Relaxed structures from a DFT study of interstitial H in InP (F-43m)

They can include metastable forms, forms that only their symmetry keeps from distorting, and reference structures, such as a clean host or a free molecule. Many lattices were held, and may come from another functional. Learned potentials proposed many of the starting structures, and made any amorphous part.

A supercell with the defect (1 H, 108 In and 108 P atoms, charge -1), relaxed in r2SCAN:
217
Lattice="0 0 17.7201 0 17.7203 0 -17.7203 0 0" pbc="T T T"
In -5.908 0.001 0
In -14.765 2.962 0.006
In -8.861 2.952 -0.001
In -2.954 2.954 0.004
In -11.817 5.906 0
In -5.906 5.907 0.002
In -0.001 5.908 0
In -2.952 8.861 -0.001
In -11.814 11.814 0.014
In -5.907 11.817 0
In -14.774 14.774 0.017
In -2.963 14.765 0.006
P -16.245 1.479 1.478
P -10.338 1.473 1.473
P -4.43 1.476 1.48
P -13.289 4.434 1.484
P -7.383 4.429 1.478
P -1.476 4.43 1.48
P -16.243 7.385 1.475
P -10.336 7.383 1.477
P -4.428 7.383 1.477
P -13.295 10.329 1.479
P -7.383 10.336 1.477
P -1.473 10.339 1.472
P -16.255 13.288 1.48
P -10.329 13.295 1.48
P -4.435 13.289 1.484
P -7.384 16.243 1.476
P -1.479 16.245 1.478
P -13.289 16.255 1.481
In -14.767 0.002 2.957
In -8.86 0.001 2.952
In -2.951 0.002 2.959
In -11.812 2.953 2.951
In -5.906 2.953 2.954
In -0.002 2.951 2.959
In -14.771 5.905 2.955
In -8.858 5.907 2.954
In -2.953 5.906 2.954
In -11.817 8.861 2.953
In -5.907 8.858 2.954
In -0.001 8.86 2.952
In -14.768 11.815 2.951
In -8.861 11.817 2.954
In -2.952 11.812 2.95
In -11.815 14.768 2.95
In -5.905 14.771 2.955
In -0.002 14.767 2.957
P -13.292 1.484 4.428
P -7.38 1.476 4.43
P -1.473 1.473 4.439
P -16.241 4.423 4.437
P -10.336 4.43 4.43
P -4.429 4.429 4.431
P -13.289 7.377 4.425
P -7.383 7.383 4.432
P -1.476 7.38 4.43
P -16.246 10.337 4.429
P -10.335 10.335 4.427
P -4.43 10.336 4.43
P -13.291 13.29 4.428
P -7.377 13.289 4.425
P -1.484 13.292 4.428
P -16.244 16.244 4.432
P -10.337 16.246 4.429
P -4.423 16.241 4.438
In -11.819 0.005 5.902
In -5.901 0.002 5.909
In -14.77 2.939 5.921
In -8.856 2.954 5.906
In -2.952 2.952 5.908
In -11.812 5.91 5.908
In -5.906 5.906 5.907
In -0.002 5.901 5.908
In -14.765 8.854 5.897
In -8.861 8.861 5.909
In -2.954 8.856 5.906
In -11.813 11.813 5.905
In -5.91 11.812 5.908
In -0.005 11.819 5.902
In -14.765 14.765 5.911
In -8.854 14.765 5.897
In -2.939 14.77 5.921
In -17.716 17.716 5.92
P -16.232 1.453 7.407
P -10.337 1.479 7.381
P -4.421 1.473 7.387
P -13.291 4.432 7.376
P -7.38 4.43 7.384
P -1.473 4.421 7.387
P -16.245 7.382 7.381
P -10.339 7.388 7.388
P -4.43 7.38 7.384
P -13.284 10.317 7.368
P -7.388 10.339 7.388
P -1.479 10.337 7.381
P -16.262 13.299 7.376
P -10.317 13.284 7.368
P -4.432 13.292 7.376
P -7.382 16.245 7.381
P -1.453 16.232 7.407
P -13.299 16.262 7.376
In -14.781 11.799 8.816
In -11.799 14.78 8.815
In -8.863 -0.001 8.861
In -17.716 2.94 8.865
In -11.819 2.958 8.855
In -5.901 2.952 8.858
In -14.767 5.903 8.858
In -8.86 5.908 8.859
In -2.952 5.901 8.858
In -11.798 8.88 8.879
In -5.908 8.86 8.859
In 0.001 8.863 8.861
In -8.88 11.798 8.879
In -2.958 11.819 8.855
In -17.662 14.8 8.919
In -5.903 14.767 8.858
In -14.8 17.662 8.919
In -2.94 17.716 8.865
P -13.27 13.27 10.215
P -13.299 1.484 10.319
P -7.382 1.479 10.335
P -1.454 1.454 10.348
P -16.244 4.428 10.337
P -10.337 4.431 10.334
P -4.423 4.423 10.339
P -13.288 7.379 10.325
P -7.385 7.385 10.337
P -1.479 7.382 10.335
P -16.245 10.34 10.335
P -4.431 10.337 10.334
P -7.379 13.288 10.325
P -1.484 13.299 10.318
P -10.34 16.245 10.335
P -4.428 16.244 10.336
P -10.376 10.376 10.38
P -16.12 16.12 10.46
In -11.799 0.043 11.799
In -5.903 0.002 11.813
In -14.765 2.948 11.815
In -2.939 2.939 11.81
In -8.854 2.962 11.815
In -11.815 5.91 11.812
In -5.906 5.905 11.809
In -0.002 5.903 11.814
In -14.775 8.841 11.805
In -8.877 8.877 11.796
In -2.963 8.854 11.815
In -5.91 11.815 11.812
In -0.044 11.799 11.8
In -8.842 14.775 11.806
In -2.949 14.765 11.815
In -17.662 17.662 11.78
In -11.903 11.902 11.878
In -14.536 14.535 12.044
H -13.347 13.343 13.231
P -16.262 1.484 13.282
P -10.318 1.492 13.296
P -4.432 1.484 13.289
P -13.291 4.432 13.29
P -7.377 4.434 13.291
P -1.484 4.432 13.289
P -16.255 7.379 13.292
P -10.329 7.381 13.285
P -4.435 7.377 13.291
P -13.295 10.283 13.285
P -7.381 10.329 13.285
P -1.492 10.317 13.296
P -16.364 13.269 13.311
P -10.285 13.295 13.286
P -4.432 13.29 13.29
P -7.379 16.255 13.292
P -1.484 16.262 13.281
P -13.269 16.362 13.311
In -14.703 11.9 14.679
In -11.898 14.705 14.682
In -14.781 0.043 14.781
In -2.958 0.005 14.761
In -11.813 2.955 14.767
In -5.91 2.953 14.768
In -0.005 2.958 14.761
In -14.768 5.91 14.765
In -8.86 5.906 14.763
In -2.952 5.91 14.768
In -11.814 8.845 14.766
In -17.701 8.88 14.782
In -5.907 8.861 14.763
In -8.845 11.814 14.766
In -2.955 11.813 14.767
In -5.91 14.768 14.765
In -0.044 14.78 14.781
In -8.879 17.702 14.782
P -7.387 1.473 16.242
P -1.479 1.479 16.243
P -16.246 4.431 16.243
P -10.335 4.433 16.245
P -4.43 4.43 16.245
P -7.383 7.383 16.244
P -1.472 7.388 16.241
P -10.34 10.34 16.24
P -4.433 10.335 16.245
P -16.202 10.374 16.206
P -16.246 16.245 16.24
P -10.373 16.203 16.207
P -4.431 16.246 16.243
P -13.285 1.492 16.262
P -13.295 7.38 16.252
P -13.295 13.295 16.295
P -7.381 13.295 16.251
P -1.492 13.284 16.262
In 0.001 -0.001 17.717
In -14.785 8.876 17.704
In -8.864 8.864 17.716
In -17.701 11.798 17.7
In -8.875 14.784 17.705
In -11.798 17.702 17.701
